Relaxed surfaces of TeSeRb4 (P21/m)

Miller indices refer to the conventional cell with roughly a = 8.7 Å, b = 5.5 Å, c = 10.7 Å, beta = 90.3°. A slab's termination, or an adsorbate's site, needn't be the most stable one. Unless it was free, the lattice is the bulk crystal's, which may come from another functional.

A (011) slab (24 Rb, 6 Se and 6 Te atoms), relaxed in r2SCAN+rVV10:
36
Lattice="8.6389 0 0 -0.1553 11.9157 0 0 0 29.7262" pbc="T T F"
Rb 0.687 11.87 8.256
Rb 3.581 6.299 8.525
Rb 5.93 2.974 9.066
Rb 7.174 8.578 9.089
Te 2.261 3.05 9.346
Se 1.834 8.917 9.631
Te 6.618 11.748 10.564
Se 6.138 5.866 10.753
Rb 3.124 11.819 10.807
Rb 0.874 5.96 10.93
Rb 8.602 2.447 12.232
Rb 4.203 8.27 12.271
Rb 0.106 9.615 12.693
Rb 4.063 3.824 12.788
Rb 7.201 6.029 13.948
Rb 5.838 0.287 13.991
Te 2.243 0.428 14.213
Se 1.962 6.295 14.174
Te 6.24 9.049 15.513
Se 6.522 3.182 15.552
Rb 2.645 9.19 15.735
Rb 1.282 3.448 15.778
Rb 4.42 5.653 16.938
Rb 8.222 11.778 17.033
Rb 4.28 1.207 17.455
Rb 8.521 7.03 17.494
Rb 7.61 3.517 18.796
Rb 5.205 9.574 18.92
Se 2.346 3.611 18.973
Te 1.71 9.644 19.162
Se 6.649 0.56 20.096
Te 6.223 6.427 20.38
Rb 1.31 0.898 20.637
Rb 2.554 6.503 20.66
Rb 4.902 3.178 21.201
Rb 7.642 9.522 21.47

A (111) slab (24 Rb, 6 Se and 6 Te atoms), relaxed in r2SCAN+rVV10:
36
Lattice="10.183 0 0 2.7222 11.6017 0 0 0 28.5103" pbc="T T F"
Rb 3.652 4.677 8.288
Rb 5.287 9.653 8.629
Rb 5.34 0.922 8.68
Te 1.962 1.512 9.469
Se 2.965 7.509 9.823
Rb 11.617 10.545 10.05
Te 6.582 3.877 10.345
Rb 9.769 6.574 10.287
Se 8.174 9.647 10.53
Rb 5.995 7.172 11.44
Rb 9.687 2.825 11.71
Rb 3.133 4.053 11.897
Rb 5.991 0.909 12.246
Rb 5.145 11.042 12.621
Rb 2.402 8.018 13.003
Se 10.358 5.567 13.736
Te 11.826 11.423 13.652
Rb 8.739 8.791 14.028
Rb 7.02 4.646 14.482
Se 5.401 7.87 14.774
Te 3.933 2.014 14.858
Rb 3.175 5.419 15.507
Rb 10.614 2.395 15.889
Rb 7.046 0.926 16.264
Rb 2.443 9.384 16.613
Rb 6.072 10.612 16.8
Rb 9.765 6.264 17.071
Se 7.585 3.79 17.98
Rb 5.99 6.863 18.223
Te 9.177 9.56 18.166
Rb 4.142 2.892 18.461
Se 2.611 5.928 18.687
Te 0.892 0.324 19.042
Rb 7.696 0.914 19.83
Rb 10.472 3.784 19.881
Rb 12.108 8.76 20.223

A (111) slab (40 Rb, 10 Se and 10 Te atoms), relaxed in r2SCAN+rVV10:
60
Lattice="10.183 0 0 2.7222 11.6017 0 0 0 36.8885" pbc="T T F"
Rb 3.652 4.68 8.291
Rb 5.287 9.664 8.598
Rb 5.336 0.931 8.696
Te 1.944 1.533 9.438
Se 2.969 7.53 9.809
Rb 11.617 10.549 10.084
Te 6.612 3.861 10.329
Rb 9.786 6.574 10.296
Se 8.168 9.658 10.555
Rb 5.994 7.155 11.4
Rb 9.708 2.81 11.735
Rb 3.168 4.091 11.923
Rb 6.081 0.901 12.29
Rb 5.173 11.085 12.508
Rb 2.426 7.996 13.023
Te 11.882 11.395 13.734
Se 10.395 5.537 13.754
Rb 8.742 8.728 14.017
Rb 7.004 4.607 14.48
Se 5.373 7.724 14.719
Te 3.986 2.057 14.833
Rb 3.158 5.374 15.668
Rb 10.66 2.388 15.857
Rb 7.058 0.964 16.368
Rb 5.945 10.583 16.393
Rb 2.28 9.275 16.754
Rb 9.747 6.188 17.03
Se 7.583 3.821 18.014
Te 9.005 9.497 17.98
Rb 5.919 6.93 18.216
Rb 4.132 2.836 18.672
Te 1.046 0.27 18.909
Se 2.468 5.946 18.875
Rb 10.487 3.579 19.859
Rb 7.771 0.492 20.135
Rb 2.993 8.802 20.521
Rb 6.829 10.785 20.496
Rb 9.574 7.379 21.031
Rb 6.893 4.392 21.22
Te 6.066 7.709 22.055
Se 4.678 2.042 22.169
Rb 3.047 5.159 22.408
Rb 1.309 1.038 22.871
Se 9.839 4.229 23.134
Te 11.074 9.973 23.154
Rb 7.625 1.771 23.866
Rb 7.6 10.283 24.381
Rb 3.97 8.865 24.599
Rb 6.883 5.675 24.965
Rb 10.527 6.956 25.153
Rb 4.058 2.611 25.488
Se 1.884 0.109 26.334
Rb 10.448 3.193 26.592
Te 3.439 5.906 26.56
Rb 11.339 10.819 26.805
Se 7.082 2.236 27.079
Te 8.107 8.234 27.451
Rb 4.715 8.836 28.193
Rb 4.764 0.102 28.29
Rb 6.399 5.086 28.597

A (100) slab (16 Rb, 4 Se and 4 Te atoms), relaxed in r2SCAN+rVV10:
24
Lattice="5.3909 0 0 0 10.6276 0 0 0 32.7137" pbc="T T F"
Rb 1.348 3.56 8.311
Rb 1.348 9.611 8.822
Te 4.043 1.365 9.589
Se 1.348 6.509 10.083
Rb 4.043 4.781 10.903
Rb 4.043 8.68 11.609
Rb 1.348 2.004 12.238
Rb 1.348 6.026 13.451
Te 1.348 9.483 14.096
Se 4.043 4.167 14.282
Rb 4.043 0.932 15.035
Rb 4.043 7.217 16.107
Rb 1.348 3.536 16.607
Rb 1.348 9.822 17.679
Se 1.348 6.587 18.432
Te 4.043 1.271 18.617
Rb 4.043 4.728 19.263
Rb 4.043 8.749 20.476
Rb 1.348 2.074 21.104
Rb 1.348 5.973 21.811
Se 4.043 4.245 22.63
Te 1.348 9.389 23.125
Rb 4.043 1.143 23.892
Rb 4.043 7.194 24.403

A (001) slab (16 Rb, 4 Se and 4 Te atoms), relaxed in r2SCAN+rVV10 with the first 12 atoms held:
24
Lattice="5.3909 0 0 0 8.6389 0 0 0 35.6276" pbc="T T F"
Rb 1.348 0.303 13.057
Te 4.043 6.53 13.794
Rb 4.043 2.945 14.158
Rb 1.348 5.694 15.95
Te 1.348 2.109 16.314
Rb 4.043 8.336 17.051
Rb 4.043 4.037 18.577
Se 1.348 6.411 19.22
Rb 1.348 1.187 19.714
Rb 4.043 7.297 21.02
Se 4.043 2.072 21.514
Rb 1.348 4.447 22.158
Rb 4.043 4.754 8.196
Rb 1.348 1.299 8.911
Se 1.348 6.562 8.875
Rb 4.043 7.626 10.466
Se 4.043 2.332 10.774
Rb 1.348 4.605 11.637
Rb 1.348 0.159 23.638
Te 4.043 6.425 24.493
Rb 4.043 2.859 24.749
Rb 1.348 5.443 26.62
Te 1.348 1.94 26.801
Rb 4.043 8.623 27.564

A (10-2) slab (24 Rb, 6 Se and 6 Te atoms), relaxed in r2SCAN+rVV10:
36
Lattice="5.3909 0 0 0 20.152 0 0 0 29.4934" pbc="T T F"
Rb 4.043 5.429 8.169
Rb 4.043 19.615 8.617
Rb 4.043 10.761 8.909
Rb 4.043 14.936 9.415
Te 1.348 17.665 10.049
Te 4.043 2.671 10.125
Se 1.348 12.485 10.054
Se 4.043 7.659 10.457
Rb 1.348 5.313 11.22
Rb 1.348 9.341 11.4
Rb 1.348 0.904 11.825
Rb 1.348 14.856 12.408
Rb 4.043 18.113 12.433
Rb 4.043 11.983 12.905
Rb 4.043 3.492 13.58
Rb 4.043 7.526 13.967
Se 1.348 5.178 14.699
Te 4.043 15.289 14.659
Se 4.043 0.293 14.794
Te 1.348 10.335 14.835
Rb 1.348 18.097 15.526
Rb 1.348 1.979 15.913
Rb 1.348 13.641 16.588
Rb 1.348 7.51 17.061
Rb 4.043 10.768 17.085
Rb 4.043 4.567 17.669
Rb 4.043 16.283 18.094
Rb 4.043 0.159 18.274
Se 1.348 17.965 19.037
Te 1.348 2.801 19.368
Te 4.043 7.959 19.445
Se 4.043 13.139 19.439
Rb 1.348 10.687 20.079
Rb 1.348 14.863 20.584
Rb 1.348 6.009 20.877
Rb 1.348 0.043 21.324

A (102) slab (24 Rb, 6 Se and 6 Te atoms), relaxed in r2SCAN+rVV10:
36
Lattice="5.3909 0 0 0 20.4166 0 0 0 29.1883" pbc="T T F"
Rb 1.348 16.402 8.179
Rb 4.043 8.736 8.517
Rb 4.043 0.057 8.912
Rb 4.043 4.263 9.353
Te 1.348 6.73 9.821
Se 4.043 17.264 9.827
Se 1.348 1.645 10.293
Te 4.043 11.815 10.315
Rb 1.348 13.955 10.914
Rb 1.348 9.899 11.479
Rb 1.348 18.802 11.795
Rb 4.043 1.527 12.384
Rb 1.348 4.386 12.464
Rb 4.043 7.316 12.886
Rb 4.043 15.967 12.999
Rb 4.043 11.698 13.921
Se 4.043 4.169 14.482
Te 1.348 14.234 14.593
Te 4.043 19.223 14.596
Se 1.348 8.871 14.707
Rb 1.348 1.342 15.268
Rb 1.348 17.489 16.189
Rb 1.348 5.724 16.303
Rb 4.043 8.654 16.725
Rb 1.348 11.513 16.804
Rb 4.043 14.654 17.394
Rb 4.043 3.141 17.709
Rb 4.043 19.502 18.274
Te 1.348 1.225 18.873
Se 4.043 11.395 18.896
Te 4.043 6.31 19.367
Se 1.348 16.193 19.361
Rb 1.348 8.777 19.835
Rb 1.348 12.983 20.277
Rb 1.348 4.304 20.671
Rb 4.043 17.054 21.009

A (11-1) slab (24 Rb, 6 Se and 6 Te atoms), relaxed in r2SCAN+rVV10:
36
Lattice="10.183 0 0 -2.9857 11.5366 0 0 0 28.1731" pbc="T T F"
Rb 7.432 6.094 8.018
Rb 0.195 11.063 8.25
Rb 2.693 7.735 8.704
Te 0.921 1.992 9.427
Se -0.567 7.983 9.468
Rb 6.745 10.176 10.026
Rb 7.749 2.76 10.243
Se 5.016 5.751 10.282
Te 3.181 11.075 10.252
Rb 4.101 2.526 10.944
Rb 1.146 5.282 11.353
Rb 7.781 6.794 12.003
Rb 4.164 8.32 12.238
Rb 0.232 9.796 12.356
Rb 0.417 1.146 12.828
Te 8.318 3.727 13.704
Se 6.989 9.554 13.777
Rb 6.855 0.416 13.958
Rb 4.949 4.926 14.215
Se 1.829 7.324 14.396
Te 3.486 1.615 14.469
Rb 1.204 4.196 15.345
Rb -1.597 7.082 15.817
Rb 4.654 8.558 15.935
Rb 1.038 10.084 16.17
Rb 0.475 0.059 16.82
Rb 7.703 2.816 17.229
Rb 4.055 2.582 17.931
Te 5.637 5.803 17.922
Se 3.803 11.127 17.891
Rb 2.074 6.702 18.147
Te 0.7 3.349 18.746
Se -0.798 8.896 18.705
Rb 6.125 9.143 19.469
Rb 8.623 5.815 19.923
Rb 1.386 10.784 20.155

A (21-2) slab (32 Rb, 8 Se and 8 Te atoms), relaxed in r2SCAN+rVV10 with the first 20 atoms held:
48
Lattice="13.5976 0 0 -5.3899 12.7212 0 0 0 27.5489" pbc="T T F"
Rb 1.372 8.783 11.802
Rb 9.215 2.376 11.877
Rb -1.138 11.799 12.065
Te -2.301 8.453 12.329
Te 2.301 5.254 12.359
Rb 1.138 1.909 12.623
Rb 4.382 11.331 12.811
Rb -1.372 4.924 12.886
Se 7.256 4.432 13.672
Rb 8.326 10.788 13.679
Se 11.732 1.123 13.877
Rb 5.271 7.488 13.87
Rb 6.762 0.631 14.663
Rb 9.215 6.945 14.738
Rb 4.252 3.647 14.926
Te 3.089 0.301 15.19
Te 2.301 9.823 15.22
Rb 1.138 6.478 15.484
Rb 9.772 3.179 15.672
Rb -1.372 9.493 15.747
Rb 0.045 11.619 8.347
Se 1.632 8.571 8.41
Rb 3.878 10.851 8.887
Rb 1.129 4.09 8.96
Rb -1.247 7.246 9.021
Te 2.296 0.649 9.499
Te 11.196 3.998 9.532
Rb 4.175 6.988 9.694
Rb 9.301 10.045 9.69
Rb 12.233 0.644 10.182
Se 6.327 9.33 10.941
Rb 8.538 6.313 11.016
Se 1.867 12.629 10.997
Rb 5.144 2.72 11.162
Rb 0.245 2.835 16.386
Rb 5.059 11.963 16.533
Se -1.867 5.647 16.552
Se 7.271 8.946 16.608
Rb 6.754 4.911 17.367
Rb 4.297 8.231 17.859
Rb -4.175 11.289 17.855
Te 7.791 1.557 18.017
Te 3.094 4.906 18.05
Rb 1.247 11.03 18.528
Rb 4.261 1.465 18.589
Rb 9.719 7.425 18.662
Se -1.632 9.706 19.139
Rb -0.045 6.657 19.202

A (210) slab (32 Rb, 8 Se and 8 Te atoms), relaxed in r2SCAN+rVV10 with the first 24 atoms held:
48
Lattice="10.6276 0 0 0.1262 13.8153 0 0 0 27.6861" pbc="T T F"
Te 9.398 0.278 11.34
Se 6.556 7.202 11.321
Rb 7.164 3.608 11.495
Rb 8.752 10.489 11.529
Rb 9.815 6.723 11.918
Rb 6.111 13.548 12.021
Rb 4.769 9.875 12.294
Rb 0.939 2.885 12.398
Rb 3.589 6 12.82
Rb 2.128 12.935 12.787
Se 4.198 2.406 12.995
Te 1.356 9.33 12.975
Te 9.398 4.485 14.711
Se 6.556 11.409 14.691
Rb 8.626 0.881 14.9
Rb 7.164 7.815 14.866
Rb 9.815 10.93 15.289
Rb 5.985 3.94 15.392
Rb 4.642 0.267 15.665
Rb 0.939 7.092 15.768
Rb 2.001 3.327 16.157
Rb 3.589 10.208 16.191
Te 1.356 13.537 16.346
Se 4.198 6.614 16.365
Te 9.282 9.964 8.029
Se 6.716 3.046 8.245
Rb 8.741 6.327 8.233
Rb 7.164 13.374 8.247
Rb 9.87 2.452 8.429
Rb 5.945 9.456 8.632
Rb 4.779 5.565 8.768
Rb 0.992 12.415 8.853
Rb 1.731 8.74 9.428
Rb 3.785 1.9 9.57
Te 1.369 5.077 9.558
Se 4.197 12.094 9.707
Se 6.557 1.721 17.979
Te 9.385 8.738 18.128
Rb 6.969 11.915 18.116
Rb 9.023 5.076 18.258
Rb 9.762 1.4 18.833
Rb 5.975 8.25 18.918
Rb 4.809 4.359 19.054
Rb 0.884 11.363 19.257
Rb 3.59 0.441 19.44
Se 4.038 10.769 19.441
Rb 2.013 7.488 19.453
Te 1.472 3.852 19.657

A (11-2) slab (24 Rb, 6 Se and 6 Te atoms), relaxed in r2SCAN+rVV10 with the first 12 atoms held:
36
Lattice="10.183 0 0 4.3433 13.9675 0 0 0 24.842" pbc="T T F"
Se 12.054 9.083 11.43
Rb 10.541 2.557 11.579
Te 8.405 5.393 11.583
Rb 4.931 6.61 11.873
Rb 7.534 13.611 12.211
Rb 11.379 12.24 12.358
Rb 4.768 10.632 12.484
Rb 8.613 9.261 12.631
Rb 6.873 2.295 12.969
Te 3.399 3.511 13.259
Rb 11.446 6.348 13.263
Se 14.276 13.789 13.413
Rb 7.551 13.574 7.713
Te 0.961 2.237 8.204
Rb 7.695 3.394 8.421
Se 4.757 6.134 8.514
Rb 4.008 9.241 8.698
Rb 7.564 7.573 8.896
Rb 10.085 10.769 9.148
Rb 11.678 5.761 9.276
Te 6.214 0.254 9.628
Rb 4.128 3.131 9.677
Rb 14.084 13.348 9.716
Se 6.829 10.858 9.856
Se 9.318 12.014 14.986
Rb 12.246 9.524 15.126
Rb 7.676 5.773 15.165
Te 5.59 8.65 15.214
Rb 10.309 3.144 15.566
Rb 6.062 12.103 15.694
Rb 4.24 1.331 15.946
Rb 12.14 13.631 16.144
Se 7.047 2.771 16.328
Rb 4.109 5.51 16.421
Te 10.843 6.667 16.638
Rb 8.596 9.298 17.129

A (10-3) slab (32 Rb, 8 Se and 8 Te atoms), relaxed in r2SCAN+rVV10 with the first 20 atoms held:
48
Lattice="5.3909 0 0 0 27.8671 0 0 0 30.4775" pbc="T T F"
Rb 1.348 12.929 12.645
Te 1.348 21.36 12.845
Te 4.043 26.22 13.567
Rb 4.043 6.783 13.768
Rb 4.043 15.322 14.539
Rb 1.348 18.185 14.549
Se 4.043 3.438 14.613
Rb 4.043 10.728 14.783
Rb 1.348 0.998 14.923
Se 1.348 8.288 15.094
Rb 4.043 21.408 15.157
Rb 1.348 24.271 15.168
Rb 1.348 4.943 15.939
Te 1.348 13.373 16.14
Te 4.043 18.233 16.861
Rb 4.043 26.664 17.062
Rb 4.043 7.336 17.833
Rb 1.348 10.199 17.843
Se 4.043 23.319 17.907
Rb 4.043 2.742 18.078
Rb 4.043 3.632 8.287
Rb 4.043 9.675 8.735
Te 1.348 1.75 9.615
Te 4.043 6.672 10.248
Rb 4.043 14.741 10.365
Rb 1.348 26.538 11.146
Se 4.043 11.502 11.373
Rb 4.043 18.663 11.627
Rb 4.043 23.217 11.581
Rb 1.348 4.689 11.685
Rb 1.348 9.014 11.693
Se 1.348 16.294 11.803
Rb 4.043 1.625 11.865
Rb 1.348 20.791 18.068
Se 1.348 0.244 18.379
Rb 4.043 13.398 18.448
Rb 1.348 16.28 18.496
Rb 1.348 24.843 19.3
Te 1.348 5.214 19.423
Te 4.043 10.249 20.252
Rb 4.043 18.475 20.365
Rb 1.348 2.186 20.947
Se 4.043 15.266 21.229
Rb 4.043 22.018 21.248
Rb 1.348 8.116 21.392
Rb 1.348 12.806 21.431
Se 1.348 20.12 21.375
Rb 1.348 16.888 22.662
